Relaxed surfaces of LiAgInF5 (C2/c)

Miller indices refer to the conventional cell with roughly a = 6.9 Å, b = 9.7 Å, c = 7.9 Å, beta = 113.0°. A slab's termination, or an adsorbate's site, needn't be the most stable one. Unless it was free, the lattice is the bulk crystal's, which may come from another functional.

A (110) slab (6 Ag, 30 F, 6 In and 6 Li atoms), relaxed in r2SCAN+rVV10 with the first 16 atoms held:
48
Lattice="5.7396 0 0 -1.5739 7.466 0 0 0 28.6592" pbc="T T F"
F 4.367 3.854 12.357
Ag 2.322 2.439 12.504
Li 1.239 6.109 12.703
F -0.365 7.023 12.712
F 2.557 7.372 13.045
F 0.308 2.014 13.858
F 0.949 4.796 13.967
In 0 0 14.33
In -0.787 3.733 14.33
F 3.217 2.67 14.692
F 3.858 5.452 14.801
F 1.609 0.094 15.614
F 4.53 0.443 15.947
Li 2.927 1.357 15.956
Ag 1.843 5.027 16.155
F -0.201 3.612 16.302
F 0.253 5.232 7.27
F 3.304 1.455 7.543
Ag 4.446 3.576 7.498
Li 4.784 0.447 7.815
F 0.331 1.686 7.896
F 2.275 3.722 8.705
F 2.76 6.491 8.778
In 1.979 1.686 9.122
In 1.059 5.374 9.134
F -0.015 7.146 9.519
F -0.669 4.387 9.74
F 3.579 1.736 10.414
F 0.799 2.154 10.756
Li 4.9 2.938 10.848
Ag 3.879 6.248 11.033
F 1.675 5.282 11.111
F 2.491 2.184 17.548
Ag 0.287 1.218 17.627
Li -0.734 4.528 17.811
F 3.367 5.312 17.903
F 0.587 5.73 18.245
F 4.835 3.079 18.919
F 4.181 0.32 19.14
In 3.107 2.092 19.525
In 2.187 5.78 19.538
F 1.405 0.975 19.882
F 1.891 3.744 19.954
F 3.835 5.78 20.763
Li -0.619 7.019 20.844
F 0.862 6.011 21.116
Ag -0.281 3.89 21.161
F 3.913 2.234 21.389

A (10-2) slab (12 Ag, 60 F, 12 In and 12 Li atoms), relaxed in r2SCAN+rVV10 with the first 32 atoms held:
96
Lattice="9.384 0 0 0 12.6809 0 0 0 25.0421" pbc="T T F"
F 5.318 0.021 10.914
F 4.066 6.361 10.914
F 6.493 2.752 11.1
F 2.891 9.092 11.1
In 4.692 1.864 11.592
Li 2.959 5.034 11.592
Ag 6.062 5.034 11.592
F 8.526 5.034 11.592
In 4.692 8.205 11.592
F 0.858 11.375 11.592
Ag 3.322 11.375 11.592
Li 6.425 11.375 11.592
F 2.891 0.977 12.085
F 6.493 7.317 12.085
F 4.066 3.707 12.271
F 5.318 10.048 12.271
F 0.626 2.756 12.771
F 8.758 9.096 12.771
F 1.801 5.486 12.957
F 7.583 11.827 12.957
Li 1.733 1.429 13.45
F 5.55 1.429 13.45
Ag 8.014 1.429 13.45
In 0 4.599 13.45
Ag 1.37 7.769 13.45
F 3.834 7.769 13.45
Li 7.651 7.769 13.45
In 0 10.939 13.45
F 7.583 3.711 13.942
F 1.801 10.052 13.942
F 0.626 0.102 14.128
F 8.758 6.442 14.128
F 3.662 3.758 6.73
F 5.722 10.098 6.73
F 4.192 0.778 7.402
F 5.192 7.118 7.402
F 0.898 5.917 7.925
F 8.486 12.257 7.925
In 4.765 2.67 7.951
In 4.619 9.011 7.951
Ag 3.16 5.702 8.078
Ag 6.224 12.043 8.078
F 6.556 1.838 8.331
Li 6.258 5.97 8.274
F 2.828 8.178 8.331
Li 3.126 12.31 8.274
F 5.385 4.472 8.774
F 3.999 10.813 8.774
F 1.748 0.02 9.318
F 8.84 3.505 9.278
F 7.636 6.361 9.318
F 0.544 9.845 9.278
F 3.773 2.283 9.742
In 0.074 5.418 9.692
F 5.611 8.623 9.742
In 9.31 11.758 9.692
Li 7.671 2.205 9.762
Li 1.713 8.546 9.762
Ag 1.294 2.186 10.346
F 1.88 4.497 10.25
Ag 8.09 8.527 10.346
F 7.504 10.837 10.25
F 8.649 0.845 10.592
F 0.735 7.186 10.592
F 5.427 5.618 14.45
F 3.957 11.958 14.45
Ag 3.398 4.276 14.696
Ag 5.986 10.617 14.696
F 2.812 1.966 14.792
F 6.572 8.306 14.792
In 4.618 1.045 15.35
F 0.919 4.18 15.3
Li 6.405 4.258 15.28
In 4.766 7.386 15.35
F 8.465 10.521 15.3
Li 2.979 10.598 15.28
F 6.44 0.102 15.724
F 2.944 6.443 15.724
F 5.236 2.958 15.764
F 4.148 9.299 15.764
F 8.691 1.991 16.268
F 0.693 8.331 16.268
F 7.52 4.625 16.711
F 1.864 10.965 16.711
Li 7.818 0.493 16.768
Li 1.566 6.833 16.768
Ag 1.532 0.761 16.964
Ag 7.852 7.101 16.964
F 3.794 0.546 17.117
In 9.311 3.793 17.091
F 5.59 6.887 17.117
In 0.073 10.133 17.091
F 0.5 5.685 17.64
F 8.884 12.025 17.64
F 1.03 2.705 18.312
F 8.354 9.046 18.312

A (11-2) slab (8 Ag, 40 F, 8 In and 8 Li atoms), relaxed in r2SCAN+rVV10 with the first 28 atoms held:
64
Lattice="5.7396 0 0 0.3026 11.1488 0 0 0 27.5827" pbc="T T F"
F 0.503 7.953 11.204
Li 0.996 6.177 11.427
Ag 3.417 0.763 11.56
F 2.199 2.933 11.664
F 5.017 2.493 11.86
In 3.808 4.157 12.065
In 1.09 9.732 12.065
F 2.599 5.822 12.269
F 5.417 5.382 12.465
Ag 4.199 7.552 12.569
Li 0.881 2.138 12.702
F 1.373 0.362 12.925
F 5.093 9.663 13.186
F 2.185 8.643 13.475
F 3.5 3.829 14.107
F 0.591 2.809 14.397
F 4.009 0.962 14.657
Li 4.804 10.334 14.88
Ag 1.486 4.921 15.014
F 0.267 7.091 15.118
F 3.086 6.65 15.313
In 4.595 2.741 15.518
In 1.877 8.315 15.518
F 0.667 9.98 15.723
F 3.486 9.539 15.918
Ag 1.965 0.56 16.022
Li 4.689 6.296 16.156
F 5.181 4.519 16.379
F 2.421 4.155 7.725
F 4.855 5.829 7.71
F 2.28 7.56 7.772
F 1.603 10.064 8.147
F 4.566 9.955 8.39
F 4.394 1.793 8.453
Ag 0.135 3.852 8.47
Ag 5.859 7.849 8.633
In 5.675 0.243 8.713
In 3.046 5.898 8.664
Li 2.872 2.732 8.793
F 1.345 1.719 8.932
Li 3.003 9.078 8.977
F 1.264 5.654 9.722
F 3.782 7.377 9.939
F 3.867 4.326 9.954
F 5.76 10.981 10.73
F 2.681 9.913 10.768
F 3.004 2.56 16.815
F 5.664 1.492 16.853
F 1.903 5.095 17.643
F 1.818 8.147 17.629
F 4.42 6.818 17.861
Li 2.681 3.395 18.606
F 4.339 10.753 18.651
Li 2.813 9.74 18.79
In 5.446 1.081 18.87
Ag 5.565 4.624 18.949
In 2.639 6.575 18.919
Ag 5.55 8.62 19.112
F 1.291 10.68 19.129
F 1.119 2.518 19.193
F 4.082 2.408 19.435
F 3.405 4.912 19.811
F 0.83 6.644 19.873
F 3.263 8.318 19.858

A (011) slab (8 Ag, 40 F, 8 In and 8 Li atoms), relaxed in r2SCAN+rVV10:
64
Lattice="6.6116 0 0 -2.7326 11.7818 0 0 0 24.9632" pbc="T T F"
F -0.139 4.959 7.085
F 4.245 9.409 7.374
F 2.664 3.532 7.563
F 1.685 7.096 7.852
Li 0.691 8.662 7.946
F 1.611 10.234 8.067
F 1.212 0.39 8.191
Ag 4.887 3.809 8.227
In 1.45 5.072 8.323
In 3.464 10.99 8.322
Li 1.863 2.078 8.585
F 5.287 0.998 8.982
Ag 3.714 7.794 9.069
F 0.655 3.334 9.237
F -0.515 8.504 9.318
F 3.216 5.447 9.371
F 0.332 5.824 9.989
F 2.817 1.743 10.151
F 3.827 10.283 10.23
F 4.94 3.591 10.729
In 4.708 1.549 10.928
Ag -0.869 11.479 10.868
Li 4.003 5.178 10.981
F 1.934 8.245 11.02
In -0.028 7.57 11.069
F 4.651 6.867 11.367
F 1.519 11.366 11.433
Li 2.597 9.882 11.527
F -0.009 1.379 11.724
Ag 0.554 3.944 11.692
F -0.568 9.308 12.119
F 2.759 4.721 12.223
F 0.547 6.491 12.74
F 3.873 1.903 12.844
F 3.315 9.832 13.239
Ag 2.752 7.267 13.271
Li 0.709 1.329 13.436
F -0.946 11.627 13.53
F 5.267 4.344 13.596
F 1.372 2.966 13.943
In 3.334 3.642 13.894
Li -0.697 6.034 13.982
In -1.402 9.662 14.036
Ag 1.442 11.514 14.095
F -1.634 7.62 14.234
F 6.09 0.928 14.733
F 0.489 9.469 14.812
F 2.974 5.387 14.975
F 3.821 2.707 15.645
F 0.089 5.765 15.592
F 2.651 7.877 15.726
Ag -0.408 3.417 15.894
F -1.981 10.213 15.981
Li 1.443 9.133 16.378
In 6.454 0.222 16.642
In 1.856 6.139 16.64
Ag -1.581 7.403 16.736
F 2.094 10.821 16.772
F 1.694 0.977 16.896
Li 2.615 2.549 17.017
F 1.621 4.115 17.112
F 0.642 7.68 17.4
F 5.673 1.802 17.589
F 3.445 6.252 17.878

A (001) slab (8 Ag, 40 F, 8 In and 8 Li atoms), relaxed in r2SCAN+rVV10 with the first 26 atoms held:
64
Lattice="6.6116 0 0 0 9.384 0 0 0 28.6479" pbc="T T F"
F 6.154 1.801 11.637
F 2.849 6.493 11.637
F 1.4 4.066 12.069
F 4.706 8.758 12.069
In 0 0 12.543
In 3.306 4.692 12.543
F 1.906 0.626 13.017
F 5.212 5.318 13.017
F 3.763 2.891 13.449
F 0.457 7.583 13.449
F 5.928 0.858 14.324
Li 2.623 1.733 14.324
Ag 5.928 3.322 14.324
F 2.623 5.55 14.324
Li 5.928 6.425 14.324
Ag 2.623 8.014 14.324
F 1.482 2.891 15.199
F 4.788 7.583 15.199
F 3.34 0.626 15.631
F 0.034 5.318 15.631
In 5.245 0 16.105
In 1.94 4.692 16.105
F 3.845 4.066 16.579
F 0.539 8.758 16.579
F 5.703 1.801 17.011
F 2.397 6.493 17.011
F 1.386 0.503 7.243
F 6.022 5.008 7.268
Ag 2.381 2.471 7.639
F 2.902 4.643 8.067
Li 1.075 5.268 8.09
F 4.588 2.442 8.548
F 1.242 7.005 8.601
In 4.862 4.456 8.832
In 1.577 8.939 8.988
F 3.505 8.742 9.545
F 0.247 4.125 9.558
F 5.05 6.254 9.849
F 1.67 1.455 9.876
F 3.982 3.885 10.736
F 0.477 8.506 10.698
Ag 3.938 1.427 10.821
Li 0.767 2.856 10.764
Li 4.113 7.525 10.771
Ag 0.418 6.06 11.165
Ag 1.521 1.368 17.483
Ag 4.613 6.119 17.827
Li 4.438 2.833 17.877
Li 1.173 7.548 17.883
F 4.57 8.577 17.912
F 1.463 3.814 17.95
F 3.502 1.562 18.799
F 0.27 6.147 18.772
F 5.046 4.05 19.103
F 1.692 8.817 19.09
In 0.363 4.247 19.66
In 3.689 9.148 19.816
F 0.697 2.313 20.046
F 3.963 7.134 20.1
Li 0.864 0.576 20.558
F 5.649 9.335 20.581
Ag 6.17 7.163 21.009
F 2.53 0.316 21.38
F 0.553 5.195 21.405

A (11-2) slab (12 Ag, 60 F, 12 In and 12 Li atoms), relaxed in r2SCAN+rVV10 with the first 32 atoms held:
96
Lattice="5.7396 0 0 0.3026 11.1488 0 0 0 34.49" pbc="T T F"
F 3.5 3.829 14.107
F 0.591 2.809 14.397
F 4.009 0.962 14.657
Li 4.804 10.334 14.88
Ag 1.486 4.921 15.014
F 0.267 7.091 15.118
F 3.086 6.65 15.313
In 4.595 2.741 15.518
In 1.877 8.315 15.518
F 0.667 9.98 15.723
F 3.486 9.539 15.918
Ag 1.965 0.56 16.022
Li 4.689 6.296 16.156
F 5.181 4.519 16.379
F 2.859 2.672 16.639
F 5.69 1.652 16.929
F 1.568 7.987 17.561
F 4.399 6.967 17.851
F 2.077 5.119 18.111
Li 2.569 3.343 18.334
Ag 5.294 9.078 18.468
F 3.773 0.099 18.572
F 1.154 10.808 18.767
In 5.382 1.324 18.972
In 2.663 6.898 18.972
F 4.173 2.988 19.176
F 1.251 2.548 19.372
Ag 5.773 4.718 19.476
Li 2.757 10.453 19.61
F 3.25 8.677 19.833
F 0.928 6.829 20.093
F 3.759 5.809 20.383
F 2.24 4.181 7.681
F 4.693 5.873 7.688
F 2.134 7.601 7.722
F 4.185 1.836 8.427
Ag 5.684 3.895 8.433
F 4.385 9.999 8.428
F 1.395 10.056 8.391
In 2.862 5.923 8.6
Ag 5.71 7.888 8.597
In 5.459 0.306 8.78
F 1.126 1.79 8.832
Li 2.677 2.768 8.81
Li 2.867 9.121 9.074
F 1.112 5.702 9.707
F 3.642 4.341 9.913
F 3.613 7.397 9.899
F 5.693 11.105 10.816
F 2.717 9.95 10.916
F 0.502 8.057 11.156
Li 0.874 6.235 11.429
F 2.175 2.759 11.697
F 4.936 2.546 11.889
In 3.654 4.158 12.021
In 1.038 9.806 12.084
Ag 3.471 0.653 12.19
F 5.186 5.491 12.277
Ag 3.98 7.643 12.277
F 2.368 5.734 12.354
Li 0.783 2.138 12.697
F 1.239 0.366 13.128
F 5.006 9.69 13.163
F 2.141 8.691 13.472
F 5.118 0.947 21.018
F 2.555 11.097 21.327
F 0.279 9.273 21.362
Li 0.735 7.5 21.793
F 4.89 3.905 22.136
Ag 3.278 1.996 22.213
F 2.073 4.148 22.213
Ag 3.787 8.986 22.3
In 0.784 10.981 22.406
In 3.604 5.481 22.469
F 2.322 7.092 22.601
F 5.084 6.88 22.793
Li 0.645 3.403 23.061
F 1.017 1.581 23.334
F 4.844 10.838 23.574
F 1.868 9.682 23.674
F 3.646 2.241 24.591
F 3.616 5.298 24.577
F 0.407 3.936 24.782
Li 4.391 0.518 25.416
Li 4.581 6.87 25.68
F 0.393 7.849 25.658
In 1.8 9.333 25.71
Ag 1.549 1.751 25.893
In 4.396 3.716 25.89
Ag 1.574 5.743 26.057
F 3.073 7.803 26.063
F 0.427 10.732 26.099
F 3.176 10.789 26.062
F 5.124 2.037 26.768
F 2.566 3.766 26.802
F 5.019 5.458 26.809

A (011) slab (12 Ag, 60 F, 12 In and 12 Li atoms), relaxed in r2SCAN+rVV10 with the first 32 atoms held:
96
Lattice="6.6116 0 0 -2.7326 11.7818 0 0 0 30.6373" pbc="T T F"
F 0.457 6.587 12.874
F 3.989 1.977 13.001
F 3.34 9.839 13.144
Ag 2.623 7.46 13.31
Li 0.683 1.28 13.529
F -0.909 11.611 13.533
F 1.4 2.952 13.901
In 3.306 3.737 13.9
F 5.212 4.522 13.9
In -1.366 9.628 13.9
Li -0.683 6.194 14.271
F 4.788 7.645 14.267
Ag 3.989 0.014 14.49
F 0.539 9.416 14.656
F 2.623 5.498 14.8
F 6.154 0.887 14.926
F 3.763 2.85 15.711
F -2.049 10.021 15.838
F 0.034 6.102 15.981
Ag -0.683 3.723 16.147
F 2.397 7.874 16.37
Li 1.256 9.325 16.366
In 0 0 16.737
F 1.906 0.785 16.737
In 1.94 5.891 16.737
F 1.973 10.997 16.738
Li 2.623 2.457 17.108
F 1.482 3.908 17.105
Ag 4.562 8.059 17.327
F 3.845 5.679 17.493
F 5.928 1.761 17.637
F 0.116 8.931 17.763
F -0.142 4.982 7.122
F 4.176 9.472 7.396
F 2.67 3.472 7.581
F 1.708 7.07 7.86
Li 0.696 8.623 7.951
F 1.533 10.247 8.107
Ag 4.91 3.741 8.249
F 1.159 0.4 8.321
In 1.477 5.041 8.318
In 3.377 11.024 8.369
Li 1.872 2.07 8.644
F 5.195 1.027 9.045
Ag 3.687 7.815 9.091
F 0.61 3.306 9.195
F 3.279 5.396 9.308
F -0.529 8.355 9.272
F 0.484 5.751 10.084
F 2.778 1.87 10.284
F 3.753 10.309 10.262
F 4.99 3.611 10.848
Ag -0.922 11.518 10.849
In 4.676 1.576 11.021
Li 4.003 5.187 10.951
F 1.9 8.254 11.012
In -0.031 7.502 11.069
F 4.637 6.86 11.315
Li 2.483 9.936 11.533
F 1.417 11.418 11.474
Ag 0.623 3.84 11.688
F -0.033 1.339 11.791
F -0.576 9.307 11.992
F 2.77 4.729 12.178
F -2.197 10.79 18.46
F 1.15 6.212 18.645
F 3.339 2.398 18.846
Ag -0.05 11.679 18.949
Li 4.702 5.582 19.104
F -0.844 4.101 19.163
F 2.548 8.659 19.322
In 5.241 2.162 19.616
F -1.327 7.264 19.625
In 0.604 8.017 19.568
Li 3.181 10.332 19.686
F 4.928 0.126 19.79
Ag 1.495 4.001 19.788
F 0.528 1.867 20.354
F 3.432 5.21 20.375
F 0.089 9.768 20.553
F 3.906 10.122 21.329
F 2.696 0.431 21.443
F 1.103 7.164 21.366
Ag 3.498 7.704 21.546
F 4.722 2.71 21.592
Li 1.434 1.667 21.994
F 2.147 3.337 22.316
In 3.807 4.495 22.269
In -0.904 10.477 22.319
Ag 2.275 11.778 22.388
F -0.959 5.272 22.53
Li -0.122 6.895 22.686
F -1.134 8.449 22.778
F 0.636 0.265 23.056
F 3.009 6.047 23.241
F 0.715 10.537 23.516

A (10-2) slab (18 Ag, 90 F, 18 In and 18 Li atoms), relaxed in r2SCAN+rVV10 with the first 52 atoms held:
144
Lattice="9.384 0 0 0 12.6809 0 0 0 30.6136" pbc="T T F"
F 4.066 3.707 12.271
F 5.318 10.048 12.271
F 0.626 2.756 12.771
F 8.758 9.096 12.771
F 1.801 5.486 12.957
F 7.583 11.827 12.957
Li 1.733 1.429 13.45
F 5.55 1.429 13.45
Ag 8.014 1.429 13.45
In 0 4.599 13.45
Ag 1.37 7.769 13.45
F 3.834 7.769 13.45
Li 7.651 7.769 13.45
In 0 10.939 13.45
F 7.583 3.711 13.942
F 1.801 10.052 13.942
F 0.626 0.102 14.128
F 8.758 6.442 14.128
F 5.318 5.491 14.629
F 4.066 11.831 14.629
F 2.891 1.881 14.814
F 6.493 8.221 14.814
In 4.692 0.993 15.307
F 0.858 4.164 15.307
Ag 3.322 4.164 15.307
Li 6.425 4.164 15.307
In 4.692 7.334 15.307
Li 2.959 10.504 15.307
Ag 6.062 10.504 15.307
F 8.526 10.504 15.307
F 6.493 0.106 15.8
F 2.891 6.446 15.8
F 5.318 2.836 15.985
F 4.066 9.177 15.985
F 8.758 1.885 16.486
F 0.626 8.225 16.486
F 7.583 4.616 16.671
F 1.801 10.956 16.671
Ag 1.37 0.558 17.164
F 3.834 0.558 17.164
Li 7.651 0.558 17.164
In 0 3.728 17.164
Li 1.733 6.898 17.164
F 5.55 6.898 17.164
Ag 8.014 6.898 17.164
In 0 10.069 17.164
F 1.801 2.841 17.657
F 7.583 9.181 17.657
F 0.626 5.571 17.842
F 8.758 11.912 17.842
F 4.066 4.62 18.343
F 5.318 10.96 18.343
F 3.643 3.786 6.752
F 5.741 10.126 6.752
F 4.175 0.799 7.392
F 5.209 7.14 7.392
F 0.902 5.949 7.89
F 8.482 12.289 7.89
In 4.759 2.687 7.951
In 4.625 9.027 7.951
Ag 3.176 5.736 8.092
Ag 6.208 12.076 8.092
Li 6.299 5.985 8.218
Li 3.085 12.325 8.218
F 6.567 1.863 8.259
F 2.817 8.204 8.259
F 5.428 4.487 8.753
F 3.956 10.827 8.753
F 1.745 0.009 9.327
F 8.857 3.533 9.262
F 7.639 6.35 9.327
F 0.527 9.874 9.262
Li 7.681 2.22 9.693
F 3.767 2.298 9.736
In 0.112 5.443 9.668
Li 1.703 8.56 9.693
F 5.617 8.639 9.736
In 9.272 11.783 9.668
F 1.928 4.545 10.223
F 7.456 10.885 10.223
Ag 1.302 2.221 10.355
Ag 8.082 8.562 10.355
F 8.65 0.888 10.552
F 0.733 7.228 10.552
F 5.258 0.026 10.883
F 4.126 6.366 10.883
F 6.466 2.706 11.021
F 2.918 9.047 11.021
Ag 6.151 5.023 11.355
Ag 3.233 11.364 11.355
In 4.678 1.873 11.6
F 8.603 5.048 11.573
Li 2.996 5.071 11.616
In 4.706 8.213 11.6
F 0.781 11.389 11.573
Li 6.388 11.412 11.616
F 2.869 0.977 12.082
F 6.515 7.318 12.082
F 6.515 1.009 18.532
F 2.869 7.35 18.532
In 4.706 0.114 19.014
Li 2.996 3.256 18.998
F 8.603 3.279 19.04
In 4.678 6.454 19.014
F 0.781 9.619 19.04
Li 6.388 9.596 18.998
Ag 6.151 3.304 19.258
Ag 3.233 9.644 19.258
F 6.466 5.621 19.593
F 2.918 11.961 19.593
F 4.126 1.961 19.73
F 5.258 8.301 19.73
F 0.733 1.099 20.061
F 8.65 7.44 20.061
Ag 1.302 6.106 20.259
Ag 8.082 12.446 20.259
F 1.928 3.782 20.391
F 7.456 10.123 20.391
In 0.112 2.884 20.946
F 3.767 6.029 20.878
Li 7.681 6.107 20.921
In 9.272 9.224 20.946
Li 1.703 12.448 20.921
F 5.617 12.369 20.878
F 7.639 1.977 21.286
F 1.745 8.318 21.286
F 8.857 4.794 21.352
F 0.527 11.134 21.352
F 5.428 3.841 21.86
F 3.956 10.181 21.86
F 2.817 0.123 22.354
Li 6.299 2.342 22.396
F 6.567 6.464 22.354
Li 3.085 8.683 22.396
Ag 3.176 2.591 22.521
Ag 6.208 8.932 22.521
F 0.902 2.378 22.723
In 4.759 5.64 22.662
F 8.482 8.719 22.723
In 4.625 11.981 22.662
F 5.209 1.187 23.222
F 4.175 7.528 23.222
F 3.643 4.541 23.862
F 5.741 10.882 23.862
